Relaxed structures from a DFT study of the asymmetric 35.4° grain boundary (1 -4 1)/(-11 -4 5) (Σ27) in fluorite AuAl2

They can include metastable forms and reference structures, such as a clean host or a free molecule. Learned potentials proposed many of the starting structures, and made any amorphous part.

A form of the boundary (264 Al and 132 Au atoms), relaxed in r2SCAN:
396
Lattice="12.7536 0 -0.0052 4.2512 18.0363 -0.0144 4.0357 4.487 31.5666" pbc="T T T"
Au 0 0 0
Au 4.226 0.018 0.003
Al 10.691 13.507 0.032
Au 12.765 17.996 0.001
Al 6.442 13.545 0.081
Al 14.961 13.519 0.07
Al 4.229 6.532 0.652
Al 8.463 6.514 0.697
Al 12.7 6.535 0.675
Au 6.449 11.037 0.748
Au 10.642 11.008 0.745
Au 14.92 11.015 0.742
Al 4.31 15.536 0.76
Al 8.528 15.549 0.762
Al 12.818 15.519 0.76
Au 12.669 4.017 1.345
Au 4.149 4.012 1.359
Au 8.45 3.977 1.354
Al 6.416 8.521 1.4
Al 10.593 8.497 1.414
Al 14.853 8.505 1.402
Al 6.361 17.542 1.425
Al 10.627 17.459 1.355
Al 14.9 17.499 1.417
Al 4.152 1.523 2.103
Al 8.484 1.484 2.093
Al 12.709 1.525 2.082
Al 8.548 10.535 2.217
Al 12.78 10.518 2.153
Al 4.314 10.566 2.153
Au 10.651 14.973 2.152
Au 14.969 15.008 2.202
Au 6.436 15.053 2.211
Al 6.3 3.409 2.693
Al 2.023 3.549 2.794
Al 10.566 3.469 2.769
Au 4.28 8.044 2.788
Au 12.701 8.016 2.85
Au 8.504 8.013 2.889
Al 6.536 12.528 2.901
Al 10.666 12.471 2.905
Al 14.976 12.488 2.891
Au 6.306 0.901 3.449
Al 4.089 5.538 3.441
Al 8.39 5.483 3.44
Au 2.025 1.047 3.534
Au 10.64 0.99 3.515
Al 12.566 5.503 3.463
Al 12.795 14.418 3.469
Al 8.557 14.499 3.632
Al 4.334 14.584 3.659
Al 6.356 7.439 4.221
Al 14.9 7.642 4.158
Al 10.618 7.482 4.331
Au 12.807 11.941 4.323
Au 4.448 12.081 4.306
Al 10.614 16.464 4.257
Al 6.375 16.562 4.286
Al 15.014 16.563 4.262
Au 8.615 12.017 4.439
Al 12.729 18.366 4.747
Au 6.213 4.898 4.775
Al 8.443 18.448 4.838
Au 10.481 4.942 4.9
Au 1.898 5.136 4.881
Al 4.476 9.562 4.91
Al 8.595 9.485 5.036
Al 12.733 9.441 5.066
Al 16.948 18.655 5.085
Al 6.146 2.379 5.533
Al 1.793 2.648 5.624
Au 12.84 15.925 5.561
Al 10.557 2.436 5.67
Al 15.07 11.961 5.751
Au 8.493 15.982 5.783
Al 6.473 11.487 5.91
Al 10.749 11.462 5.891
Au 4.4 16.222 5.933
Al 8.32 4.152 5.991
Al 4.1 4.484 6.118
Au 15.087 9.269 6.178
Au 6.549 8.891 6.421
Al 12.777 13.421 6.395
Al 4.669 13.631 6.421
Al 12.541 4.698 6.488
Au 10.629 8.879 6.528
Al 14.99 14.823 6.584
Au 8.398 1.697 6.839
Al 14.586 6.794 6.833
Al 8.582 13.204 6.773
Au 3.873 1.884 6.862
Al 6.264 6.366 6.943
Al 10.681 15.442 6.913
Al 9.911 6.358 7.024
Al 6.694 17.523 6.968
Au 12.537 2.195 7.268
Al 13.721 17.325 7.57
Al 4.417 8.631 7.779
Al 6.163 1.722 8.177
Au 3.991 6.089 8.173
Al 14.74 10.818 8.155
Al 2.654 3.818 8.347
Au 8.01 5.056 8.251
Au 13.292 8.653 8.284
Au 6.386 13.162 8.291
Al 11.071 13.216 8.321
Al 7.92 15.424 8.33
Al 8.367 8.787 8.364
Au 9.844 11.01 8.392
Al 17.056 17.874 8.434
Al 12.081 6.444 8.536
Au 15.52 15.827 8.826
Al 4.84 11.2 8.913
Al 14.058 13.52 8.983
Al 8.952 2.623 9.069
Al 5.692 4.495 9.346
Au 11.987 18.079 9.268
Al 10.645 15.87 9.487
Al 14.697 6.747 9.577
Al 11.185 9.153 9.592
Al 7.049 18.132 9.58
Au 4.235 2.298 9.675
Au 13.334 4.485 9.654
Al 11.925 2.336 9.819
Au 9.798 6.965 9.803
Al 7.704 11.39 9.751
Al 4.234 13.891 9.892
Au 6.169 9.269 9.956
Au 15.504 11.757 10.34
Al 13.416 16.17 10.315
Al 4.808 7.088 10.44
Al 14.044 9.523 10.6
Au 12.016 13.982 10.583
Al 8.47 4.895 10.675
Au 8.437 16.23 10.732
Al 9.85 18.427 10.692
Al 10.546 11.805 10.776
Al 6.981 14.047 10.801
Al 2.023 2.735 10.915
Au 17.666 18.579 10.987
Al 11.275 5.121 11.074
Al 7.638 7.536 11.196
Al 16.254 16.439 11.216
Au 9.881 2.899 11.374
Al 4.094 9.807 11.503
Al 12.69 18.803 11.625
Au 6.235 5.338 11.753
Au 15.421 7.652 11.819
Al 13.369 12.134 11.772
Al 4.881 3.144 11.951
Al 14.036 5.421 12.05
Au 11.91 9.965 11.979
Al 9.841 14.417 11.979
Au 8.385 12.269 12.117
Al 10.504 7.777 12.197
Al 6.333 16.735 12.159
Au 4.914 14.578 12.35
Al 6.946 10.123 12.379
Al 15.561 19.081 12.446
Al 16.203 12.464 12.694
Au 14.126 16.922 12.665
Al 7.673 3.392 12.835
Al 12.694 14.764 12.957
Au 10.536 19.258 13.02
Al 4.064 5.819 13.051
Au 2.695 3.608 13.249
Al 13.303 8.134 13.22
Al 9.132 17.059 13.163
Au 11.917 5.955 13.435
Al 9.792 10.462 13.398
Al 18.338 19.425 13.409
Au 8.364 8.3 13.591
Al 6.287 12.753 13.585
Al 10.536 3.765 13.721
Al 15.533 15.066 13.811
Au 4.845 10.6 13.854
Al 6.969 6.152 14.048
Au 14.081 12.919 14.143
Al 11.971 17.386 14.102
Al 3.403 8.453 14.186
Au 10.55 15.227 14.348
Al 12.638 10.772 14.37
Al 8.376 19.771 14.392
Al 9.106 13.067 14.534
Au 6.998 17.564 14.54
Al 13.324 4.114 14.649
Al 9.787 6.457 14.838
Al 5.598 15.388 14.758
Au 16.218 19.925 14.817
Al 14.8 17.746 15.036
Au 8.381 4.267 15.137
Al 6.244 8.779 15.067
Al 15.489 11.088 15.332
Au 4.806 6.626 15.405
Al 11.213 20.118 15.372
Al 3.401 4.44 15.606
Au 14.031 8.948 15.599
Al 11.951 13.412 15.576
Al 12.612 6.771 15.813
Au 10.514 11.251 15.786
Al 8.416 15.731 15.759
Al 9.077 9.089 15.995
Au 6.997 13.553 15.972
Al 17.626 18.062 15.965
Al 9.814 2.384 16.2
Al 5.538 11.414 16.24
Au 16.221 15.875 16.166
Au 12.646 18.234 16.435
Al 6.227 4.755 16.535
Al 14.784 13.722 16.504
Al 11.241 16.044 16.734
Au 4.81 2.577 16.754
Al 15.43 7.114 16.814
Al 7.703 18.387 16.923
Au 14.029 4.937 17.032
Al 11.922 9.434 17.037
Al 12.652 2.73 17.179
Au 10.477 7.274 17.223
Al 8.389 11.729 17.201
Au 6.946 9.582 17.429
Al 17.624 14.048 17.385
Al 9.056 5.115 17.47
Al 14.059 16.349 17.523
Au 16.183 11.902 17.717
Al 5.495 7.436 17.76
Al 10.491 18.736 17.851
Al 14.74 9.748 17.987
Au 12.664 14.201 17.98
Au 9.11 16.546 18.136
Al 2.689 3.076 18.163
Al 11.235 12.039 18.173
Au 18.333 18.893 18.323
Al 11.895 5.442 18.408
Al 7.724 14.367 18.351
Al 16.963 16.682 18.521
Au 10.492 3.243 18.551
Al 8.334 7.737 18.614
Al 13.354 19.109 18.737
Au 6.902 5.58 18.907
Al 4.824 10.037 18.878
Al 5.466 3.42 19.126
Au 16.113 7.923 19.222
Al 14.081 12.379 19.192
Al 14.694 5.767 19.412
Al 10.524 14.724 19.374
Au 12.642 10.232 19.454
Al 6.991 17.081 19.521
Al 11.186 8.084 19.592
Au 9.117 12.536 19.592
Al 16.147 19.357 19.62
Al 7.659 10.367 19.8
Au 5.607 14.85 19.752
Au 14.793 17.163 19.819
Al 8.337 3.698 19.946
Al 16.934 12.694 20.069
Au 11.146 19.603 20.197
Al 4.773 6.062 20.356
Al 13.389 14.966 20.375
Al 9.752 17.38 20.497
Au 3.362 3.922 20.585
Al 19.005 19.767 20.656
Au 12.59 6.271 20.84
Al 14.047 8.454 20.771
Al 10.481 10.696 20.795
Al 11.177 4.074 20.879
Al 12.558 17.606 20.896
Au 9.011 8.519 20.989
Al 6.983 12.978 20.971
Al 16.22 15.413 21.131
Au 5.523 10.744 21.231
Al 7.611 6.331 21.257
Au 14.858 13.232 21.616
Al 16.794 8.61 21.679
Al 13.324 11.111 21.821
Au 11.23 15.536 21.769
Al 9.103 20.165 21.753
Au 7.693 18.016 21.917
Au 16.793 20.203 21.896
Al 13.978 4.37 21.991
Al 9.842 13.349 21.979
Al 6.33 15.754 21.994
Al 10.383 6.631 22.084
Al 15.336 18.007 22.226
Au 9.041 4.422 22.303
Al 12.075 19.879 22.503
Al 6.97 8.981 22.589
Au 5.507 6.674 22.746
Al 16.188 11.301 22.659
Al 8.946 16.058 23.035
Al 3.971 4.627 23.138
Al 13.108 7.077 23.241
Al 9.957 9.285 23.25
Au 11.183 11.492 23.179
Al 12.661 13.714 23.207
Al 18.374 18.683 23.225
Au 14.641 9.34 23.281
Au 7.736 13.848 23.287
Au 13.018 17.445 23.321
Al 6.288 11.683 23.417
Au 17.037 16.413 23.398
Al 14.864 20.779 23.394
Al 16.61 13.87 23.793
Al 7.307 5.177 24.002
Au 8.491 20.306 24.304
Al 11.116 16.143 24.547
Al 14.333 4.978 24.604
Al 14.763 16.136 24.628
Al 10.347 7.059 24.658
Al 6.441 15.707 24.738
Au 17.155 20.618 24.709
Au 12.63 20.805 24.733
Al 12.445 9.297 24.798
Al 6.038 7.679 24.988
Au 10.399 13.623 25.044
Al 8.486 17.803 25.083
Al 16.359 8.871 25.151
Al 8.25 9.08 25.176
Au 14.479 13.61 25.15
Au 5.941 13.232 25.394
Al 16.928 18.017 25.453
Au 16.628 6.279 25.638
Al 12.707 18.349 25.581
Al 10.278 11.04 25.68
Al 14.555 11.014 25.661
Au 12.535 6.519 25.789
Al 5.957 10.541 25.82
Al 19.235 19.854 25.947
Al 10.47 20.065 25.902
Au 8.188 6.576 26.011
Al 14.881 20.122 26.038
Al 4.079 3.846 26.487
Al 12.432 13.017 26.535
Al 8.294 13.06 26.506
Al 12.584 4.053 26.733
Al 16.551 12.939 26.661
Au 19.129 17.365 26.691
Au 10.547 17.559 26.672
Al 8.298 4.136 26.825
Au 14.815 17.603 26.797
Au 12.413 10.484 27.133
Au 8.221 10.561 27.249
Al 10.41 15.02 27.241
Al 6.014 5.938 27.309
Al 14.652 5.939 27.285
Al 10.414 6.038 27.314
Au 16.579 10.42 27.265
Al 6.128 14.859 27.413
Al 14.671 15.062 27.35
Al 16.693 7.917 27.912
Al 12.47 8.002 27.94
Au 19.002 21.454 28.037
Al 8.233 8.083 28.103
Al 8.461 16.998 28.109
Al 12.638 17.018 28.132
Al 16.939 16.963 28.13
Au 10.388 21.511 28.057
Au 14.721 21.6 28.123
Al 6.051 10.014 28.68
Al 10.362 10.031 28.667
Al 14.492 9.974 28.671
Au 8.326 14.485 28.722
Au 12.524 14.488 28.682
Au 16.748 14.457 28.784
Al 10.462 19.032 28.802
Al 19.004 18.952 28.777
Al 14.728 19.093 28.878
Au 14.591 7.449 29.36
Au 6.059 7.493 29.37
Au 10.377 7.529 29.42
Al 16.714 11.935 29.419
Al 8.247 11.984 29.419
Al 12.48 11.966 29.354
Al 8.318 20.976 29.49
Al 12.543 21.018 29.478
Al 16.876 20.979 29.469
Al 14.667 4.959 30.147
Al 6.127 5.002 30.155
Al 10.401 5.042 30.217
Al 6.174 13.996 30.169
Al 10.435 14.005 30.158
Al 14.612 13.981 30.171
Au 8.358 18.485 30.226
Au 12.577 18.525 30.217
Au 16.879 18.489 30.213
Al 8.21 6.982 30.811
Al 12.5 6.953 30.809
Al 16.717 6.965 30.811
Au 6.107 11.486 30.829
Au 10.386 11.493 30.826
Au 14.579 11.464 30.823
Al 8.327 15.966 30.897
Al 12.565 15.987 30.874
Al 16.798 15.97 30.92
Al 6.066 8.982 31.501
Al 10.337 8.994 31.54
Al 14.585 8.956 31.491

A form of the boundary (264 Al and 132 Au atoms), relaxed in r2SCAN:
396
Lattice="12.7536 0 -0.0054 4.2512 18.0363 0.0107 -4.438 4.5445 31.589" pbc="T T T"
Al 4.315 4.478 0.043
Au 6.378 9 0.011
Al 8.572 4.508 0.08
Al 12.819 4.531 0.066
Au 4.279 1.98 0.74
Au 8.547 2.002 0.749
Al 6.337 15.534 0.68
Al 10.592 15.564 0.671
Al 14.85 15.553 0.669
Au 12.803 2.024 0.752
Al 2.156 6.509 0.751
Al 6.433 6.499 0.773
Al 10.682 6.538 0.763
Au 6.317 12.995 1.342
Au 10.549 13.045 1.338
Al 4.249 8.434 1.374
Al 8.515 8.489 1.409
Al 12.743 8.527 1.416
Au 14.796 13.029 1.372
Al 4.28 17.532 1.389
Al 8.472 17.51 1.414
Al 12.736 17.532 1.41
Al 6.357 10.507 2.099
Al 14.79 10.533 2.098
Al 10.59 10.556 2.075
Al 2.165 1.519 2.205
Al 6.413 1.506 2.157
Al 10.684 1.554 2.166
Au 4.269 5.948 2.162
Au 8.59 6.001 2.208
Au 12.81 6.039 2.2
Al 4.185 12.427 2.699
Al 8.444 12.498 2.757
Al 12.655 12.569 2.793
Au 14.913 17.068 2.801
Al 4.29 3.447 2.907
Al 8.597 3.477 2.899
Al 12.904 3.511 2.895
Au 6.374 17.033 2.87
Au 10.579 17.041 2.857
Al 6.267 14.508 3.426
Al 14.719 14.563 3.449
Al 6.418 5.408 3.479
Au 4.184 9.923 3.461
Au 8.519 10.016 3.506
Au 12.658 10.069 3.525
Al 10.447 14.523 3.46
Al 2.172 5.481 3.631
Al 10.715 5.572 3.658
Al 4.238 16.468 4.226
Al 12.777 16.668 4.166
Au 6.432 2.927 4.331
Au 10.823 3.072 4.317
Al 4.24 7.449 4.26
Al 12.755 7.549 4.279
Al 8.643 7.554 4.268
Al 8.488 16.509 4.328
Au 2.232 2.999 4.431
Al 6.361 9.355 4.748
Al 2.062 9.44 4.845
Au 4.093 13.925 4.773
Au 8.36 13.973 4.888
Au 12.532 14.159 4.883
Al 15.107 18.586 4.919
Al 6.465 18.502 5.019
Al 10.575 9.645 5.075
Al 10.604 18.464 5.076
Al 4.024 11.406 5.54
Au 6.469 6.917 5.567
Al 12.429 11.67 5.623
Al 8.444 11.469 5.656
Al 8.692 2.953 5.761
Au 2.116 6.968 5.777
Al 4.366 2.449 5.89
Al 0.101 2.476 5.916
Au 10.784 7.216 5.93
Al 6.205 13.182 5.976
Al 14.736 13.517 6.125
Au 12.962 18.293 6.185
Al 6.399 4.415 6.402
Al 11.053 4.627 6.424
Au 4.428 17.917 6.426
Al 10.415 13.73 6.489
Au 8.49 17.906 6.53
Al 8.619 5.817 6.589
Al 2.209 4.208 6.759
Au 6.285 10.733 6.834
Al 12.449 15.817 6.84
Al 4.305 6.437 6.914
Au 1.754 10.916 6.871
Al 4.146 15.392 6.948
Al 13.076 8.51 6.969
Al 7.787 15.377 7.025
Au 10.416 11.222 7.261
Al 7.35 8.323 7.573
Al 15.054 17.674 7.792
Al 8.392 1.811 8.164
Al 4.06 10.802 8.193
Au 5.888 14.063 8.244
Au 14.616 15.128 8.174
Au 0.024 4.164 8.295
Al 4.694 4.223 8.329
Al 1.565 6.424 8.333
Al 13.271 12.85 8.343
Au 11.167 17.696 8.292
Au 3.477 2.014 8.399
Al 10.692 8.879 8.444
Al 6.248 17.826 8.365
Al 9.959 15.484 8.538
Au 9.153 6.832 8.826
Al 11.224 2.212 8.919
Al 7.692 4.526 8.986
Al 6.878 11.657 9.062
Au 5.626 9.101 9.271
Al 3.572 13.548 9.352
Al 4.284 6.89 9.487
Al 0.683 9.145 9.573
Al 12.578 15.804 9.585
Al 9.065 18.197 9.602
Au 2.114 11.352 9.681
Au 11.219 13.54 9.673
Al 1.341 2.399 9.762
Al 9.813 11.387 9.816
Au 7.676 16.009 9.803
Al 10.622 4.903 9.903
Au 4.053 18.316 9.962
Au 9.135 2.77 10.349
Al 7.053 7.187 10.318
Al 2.685 16.139 10.441
Au 5.651 4.997 10.585
Al 11.925 18.574 10.608
Au 2.075 7.25 10.731
Al 3.488 9.449 10.695
Al 6.348 13.94 10.667
Al 4.176 2.821 10.781
Al 0.616 5.065 10.802
Al 12.662 11.788 10.926
Au 11.302 9.596 10.988
Al 9.157 14.178 11.083
Al 9.889 7.458 11.214
Al 5.526 16.585 11.205
Au 7.77 11.953 11.381
Al 14.734 18.861 11.515
Al 6.325 9.824 11.63
Al 7.003 3.152 11.78
Au 4.118 14.393 11.756
Au 13.306 16.708 11.829
Al 3.479 5.439 11.984
Al 2.761 12.201 11.956
Au 9.792 19.019 11.984
Au 2.019 3.292 12.124
Al 11.92 14.479 12.061
Al -0.027 7.759 12.165
Al 8.384 16.833 12.199
Au 11.307 5.602 12.353
Al 4.832 19.18 12.381
Al 9.201 10.101 12.451
Al 9.839 3.489 12.696
Au 7.762 7.943 12.667
Al 5.564 12.452 12.84
Al 6.328 5.788 12.959
Au 4.171 10.283 13.024
Al 1.954 14.878 13.061
Al 2.768 8.084 13.163
Al 11.189 17.196 13.231
Au 13.332 12.668 13.258
Al 11.972 10.446 13.411
Au 9.798 15.017 13.442
Al 7.679 19.524 13.408
Al -0.075 3.779 13.594
Au 6.248 17.361 13.596
Al 8.42 12.826 13.723
Al 9.171 6.091 13.819
Au 2.732 19.662 13.863
Al 4.85 15.216 14.05
Au 7.716 3.946 14.147
Al 5.611 8.415 14.109
Al 14.042 17.516 14.193
Au 4.188 6.255 14.352
Al 2.016 10.801 14.403
Al 10.522 19.836 14.372
Al 2.742 4.095 14.537
Au 0.638 8.593 14.544
Al 11.211 13.18 14.66
Al -0.765 6.417 14.758
Au 9.853 10.952 14.822
Al 7.672 15.525 14.85
Al 8.435 8.776 15.037
Au 6.268 13.335 15.142
Al 4.132 17.843 15.079
Al 13.377 20.155 15.34
Al 4.849 11.149 15.374
Au 2.692 15.692 15.415
Al 5.591 4.443 15.586
Al 1.285 13.508 15.613
Au 11.917 18.017 15.607
Au 4.151 2.283 15.792
Al 2.058 6.764 15.767
Al 10.495 15.839 15.817
Au 0.637 4.586 15.977
Al 11.268 9.095 15.971
Al 6.963 18.159 15.998
Al -0.824 2.448 16.244
Au 9.862 6.911 16.169
Al 7.705 11.454 16.21
Au 6.285 9.268 16.442
Al 8.421 4.759 16.505
Al 4.118 13.827 16.547
Al 4.881 7.077 16.734
Au 2.7 11.65 16.762
Al 13.319 16.186 16.825
Al 1.342 9.422 16.924
Au 11.915 14.01 17.04
Al 9.811 18.507 17.047
Al 2.032 2.767 17.212
Al 10.537 11.802 17.181
Au 8.365 16.348 17.232
Al -1.488 5.087 17.391
Au 4.837 18.657 17.437
Al 7.704 7.387 17.534
Al 6.942 14.188 17.474
Au 9.821 2.941 17.721
Al 3.382 16.512 17.765
Al 4.133 9.777 17.861
Au 6.305 5.241 17.988
Al 12.629 18.823 17.99
Au 2.755 7.586 18.142
Al 4.874 3.079 18.176
Al 0.581 12.157 18.173
Au -0.778 9.935 18.326
Al 1.364 5.407 18.353
Al 9.786 14.519 18.421
Al 10.599 7.725 18.523
Au 8.382 12.319 18.56
Al 6.225 16.815 18.625
Al 6.989 10.15 18.744
Au 4.791 14.66 18.917
Al 2.714 19.114 18.888
Al 3.352 12.501 19.133
Al 7.721 3.422 19.203
Au 1.247 17.001 19.231
Al 4.17 5.769 19.385
Al 12.58 14.844 19.419
Al 0.633 8.123 19.523
Au 10.534 19.311 19.46
Au 2.761 3.584 19.6
Al 9.792 10.402 19.628
Al 9.075 17.163 19.6
Au -0.752 5.895 19.755
Au 8.436 8.209 19.828
Al 5.55 19.451 19.803
Al 6.228 12.779 19.954
Al -2.18 3.741 20.069
Au 4.784 10.65 20.203
Al 7.028 6.018 20.378
Al 2.664 15.144 20.37
Al 3.396 8.425 20.501
Au 1.251 13.007 20.595
Al -0.109 10.815 20.658
Al 11.938 17.537 20.782
Al 8.377 19.781 20.803
Al 6.206 8.663 20.917
Al 9.065 13.154 20.889
Au 10.479 15.353 20.853
Al 0.628 4.029 20.976
Au 6.902 17.606 20.999
Al 9.868 6.463 21.143
Au 3.418 19.833 21.235
Al 5.501 15.415 21.266
Au 8.5 4.287 21.622
Al 1.932 17.699 21.681
Au 4.877 6.594 21.781
Al 2.74 11.216 21.767
Al 11.212 20.203 21.822
Au 1.335 9.063 21.911
Au 10.439 11.25 21.903
Al 3.488 4.406 21.982
Al -0.025 6.798 21.999
Al 11.87 13.458 22.011
Al 8.269 15.713 22.097
Al 8.981 9.054 22.232
Au 6.928 13.501 22.313
Al 5.676 10.946 22.522
Al 4.861 18.077 22.598
Al 1.329 20.39 22.665
Au 3.4 15.77 22.758
Al 2.594 7.119 23.046
Al 1.862 13.723 23.14
Al 6.305 4.777 23.219
Al -0.718 9.752 23.241
Au 9.076 20.589 23.185
Au 1.386 4.907 23.292
Au 6.666 8.54 23.34
Al 10.988 16.178 23.251
Al 7.859 18.38 23.255
Au 12.529 18.439 23.289
Au -2.062 7.475 23.41
Al 8.494 11.801 23.391
Al 4.162 20.792 23.42
Al -2.501 4.929 23.792
Al 5.203 14.28 24.011
Au 2.138 11.38 24.323
Al 4.767 7.226 24.559
Al 8.407 7.211 24.636
Al -0.523 14.093 24.615
Al 0.104 6.786 24.744
Au 10.799 11.687 24.713
Au 6.268 11.87 24.75
Al 8.249 16.166 24.67
Al 10.344 18.394 24.825
Al 3.934 16.785 24.995
Au 4.063 4.696 25.054
Al 2.139 8.873 25.095
Au 8.126 4.686 25.158
Al 1.5 17.975 25.16
Al 6.154 18.187 25.182
Au -0.409 4.309 25.399
Al -2.182 9.086 25.459
Al 6.349 9.421 25.608
Au 1.77 15.386 25.654
Al 12.453 20.127 25.668
Al 8.187 20.154 25.694
Au 10.437 15.634 25.807
Al 3.861 19.65 25.823
Al 4.11 11.133 25.928
Al 0.125 10.933 25.961
Al 8.53 11.197 26.044
Au 6.085 15.685 26.017
Al 1.949 4.138 26.508
Al 1.978 12.958 26.509
Al 6.089 4.1 26.564
Al -2.554 4.017 26.665
Au 0.022 8.443 26.701
Au 4.193 8.63 26.696
Al 10.491 13.162 26.739
Au 8.461 8.678 26.811
Al 6.192 13.248 26.835
Au 10.321 19.604 27.153
Al 4.065 6.094 27.256
Al 3.911 15.049 27.316
Al -0.202 15.054 27.305
Al 8.314 15.153 27.324
Au 1.731 19.531 27.267
Au 6.121 19.676 27.253
Al -0.224 5.934 27.418
Al 8.315 6.135 27.358
Al 1.838 17.03 27.926
Al 10.381 17.121 27.953
Al -2.166 8.039 28.135
Al 2.107 8.08 28.124
Au -0.105 12.533 28.059
Au 4.035 12.586 28.078
Au 8.37 12.68 28.122
Al 6.135 17.195 28.105
Al 6.286 8.095 28.158
Au 1.974 5.562 28.727
Au 6.179 5.569 28.714
Al -0.351 19.091 28.689
Al 3.957 19.125 28.685
Al 8.263 19.156 28.677
Au -2.359 5.535 28.783
Al -0.101 10.033 28.791
Al 4.109 10.104 28.827
Al 8.368 10.176 28.884
Au -0.257 16.564 29.384
Au 3.963 16.602 29.376
Au 8.284 16.654 29.422
Al 1.869 21.049 29.417
Al 6.14 21.097 29.427
Al 10.388 21.084 29.379
Al 1.964 12.047 29.509
Al -2.237 12.07 29.486
Al 6.196 12.095 29.485
Al -0.182 5.071 30.174
Al 4.081 5.093 30.169
Al 8.273 5.071 30.195
Au -2.242 9.573 30.212
Au 2.005 9.558 30.245
Au 6.237 9.608 30.242
Al -0.19 14.076 30.168
Al 4.038 14.113 30.175
Al 8.305 14.169 30.21
Al 1.872 16.064 30.821
Al 6.121 16.103 30.811
Al 10.397 16.094 30.833
Au -0.25 20.578 30.831
Au 4.007 20.601 30.835
Au 8.274 20.622 30.844
Al 1.962 7.038 30.913
Al -2.297 7.05 30.915
Al 6.216 7.069 30.904
Al -0.266 18.071 31.518
Al 3.982 18.094 31.504
Al 8.238 18.125 31.541
Au -2.312 13.563 31.589
Au 6.175 13.603 31.573
